Relaxed crystal structures

NaTa2BS2 (P-3m1), relaxed in r2SCAN:
{"group": "P-3m1", "cell": {"a": 3.403, "c": 9.493}, "sites": [["B", "1a", 0, 0, 0], ["Na", "1b", 0, 0, 0.5], ["Ta", "2d", "1/3", "2/3", 0.1235], ["S", "2d", "2/3", "1/3", 0.2937]]}

NaHf2BS2 (P-3m1), relaxed in r2SCAN:
{"group": "P-3m1", "cell": {"a": 3.533, "c": 9.665}, "sites": [["B", "1a", 0, 0, 0], ["Na", "1b", 0, 0, 0.5], ["Hf", "2d", "1/3", "2/3", 0.1374], ["S", "2d", "2/3", "1/3", 0.3024]]}

NaTa2BS2 (R3m), relaxed in r2SCAN:
{"group": "R3m", "cell": {"a": 3.379, "c": 28.769}, "sites": [["B", "3a", 0, 0, 0], ["Ta", "3a", 0, 0, 0.7098], ["Ta", "3a", 0, 0, 0.2938], ["S", "3a", 0, 0, 0.0993], ["S", "3a", 0, 0, 0.5704], ["Na", "3a", 0, 0, 0.835]]}

NaTa2BS2 (R-3m), no spin, relaxed in r2SCAN:
{"group": "R-3m", "cell": {"a": 3.401, "c": 28.613}, "sites": [["B", "3a", 0, 0, 0], ["Na", "3b", 0, 0, 0.5], ["Ta", "6c", 0, 0, 0.3743], ["S", "6c", 0, 0, 0.7642]]}

NaGd2IrS2 (P-3m1), relaxed in r2SCAN:
{"group": "P-3m1", "cell": {"a": 3.996, "c": 10.042}, "sites": [["Ir", "1a", 0, 0, 0], ["Na", "1b", 0, 0, 0.5], ["Gd", "2d", "1/3", "2/3", 0.1695], ["S", "2d", "2/3", "1/3", 0.322]]}

Na2Hf3BS4 (R-3m), relaxed in r2SCAN:
{"group": "R-3m", "cell": {"a": 3.575, "c": 49.338}, "sites": [["B", "3a", 0, 0, 0], ["Hf", "3b", 0, 0, 0.5], ["Hf", "6c", 0, 0, 0.6931], ["S", "6c", 0, 0, 0.3922], ["Na", "6c", 0, 0, 0.0953], ["S", "6c", 0, 0, 0.8025]]}

Na2Ta6B3S6 (P-31m), relaxed in r2SCAN:
{"group": "P-31m", "cell": {"a": 5.828, "c": 9.655}, "sites": [["B", "1a", 0, 0, 0], ["B", "2c", "1/3", "2/3", 0], ["Na", "2d", "1/3", "2/3", 0.5], ["Ta", "6k", 0.3311, 0, 0.1249], ["S", "6k", 0.6676, 0, 0.2904]]}

NaTa3BS4 (Pm), relaxed in r2SCAN:
{"group": "Pm", "cell": {"a": 5.788, "b": 3.367, "c": 17.086, "beta": 96.52}, "sites": [["B", "1a", 0, 0, 0], ["B", "1b", 0.5, 0.5, -0.0006], ["Ta", "1a", 0.6882, 0, 0.0712], ["Ta", "1b", 0.1919, 0.5, 0.0718], ["S", "1a", 0.3867, 0, 0.1653], ["S", "1b", 0.8884, 0.5, 0.1651], ["Na", "1a", 0.7663, 0, 0.2878], ["S", "1a", 0.1431, 0, 0.4095], ["S", "1b", 0.6418, 0.5, 0.4092], ["Ta", "1a", 0.8392, 0, 0.5008], ["Ta", "1b", 0.3389, 0.5, 0.4997], ["S", "1a", 0.2028, 0, 0.5912], ["S", "1b", 0.704, 0.5, 0.591], ["Na", "1b", 0.4087, 0.5, 0.7127], ["S", "1a", 0.6134, 0, 0.8342], ["S", "1b", 0.1112, 0.5, 0.8343], ["Ta", "1a", 0.3087, 0, 0.9279], ["Ta", "1b", 0.8113, 0.5, 0.928]]}

NaTa2S4 (Pmm2), relaxed in r2SCAN:
{"group": "Pmm2", "cell": {"a": 7.31, "b": 6.712, "c": 5.813}, "sites": [["Ta", "1a", 0, 0, 0], ["Ta", "1b", 0, 0.5, 0], ["Ta", "2g", 0, 0.2503, 0.4903], ["S", "2e", 0.2122, 0, 0.3314], ["S", "2f", 0.2125, 0.5, 0.3273], ["S", "4i", 0.21, 0.2502, 0.8278], ["Na", "1c", 0.5, 0, 0.0061], ["Na", "1d", 0.5, 0.5, 0.6513]]}

NaTa3BS4 (Pm), no spin, relaxed in r2SCAN:
{"group": "Pm", "cell": {"a": 5.784, "b": 3.366, "c": 17.204, "beta": 96.49}, "sites": [["B", "1a", 0, 0, 0], ["B", "1b", 0.5001, 0.5, -0.0006], ["Ta", "1a", 0.6882, 0, 0.0708], ["Ta", "1b", 0.1918, 0.5, 0.0713], ["S", "1a", 0.3868, 0, 0.1643], ["S", "1b", 0.8879, 0.5, 0.164], ["Na", "1a", 0.7687, 0, 0.2876], ["S", "1a", 0.4728, 0, 0.4099], ["S", "1b", 0.9732, 0.5, 0.4097], ["Ta", "1a", 0.8375, 0, 0.5007], ["Ta", "1b", 0.3368, 0.5, 0.4995], ["S", "1a", 0.534, 0, 0.5904], ["S", "1b", 0.0334, 0.5, 0.5903], ["Na", "1b", 0.4114, 0.5, 0.7126], ["S", "1a", 0.6133, 0, 0.8352], ["S", "1b", 0.1119, 0.5, 0.8354], ["Ta", "1a", 0.3088, 0, 0.9284], ["Ta", "1b", 0.8114, 0.5, 0.9284]]}
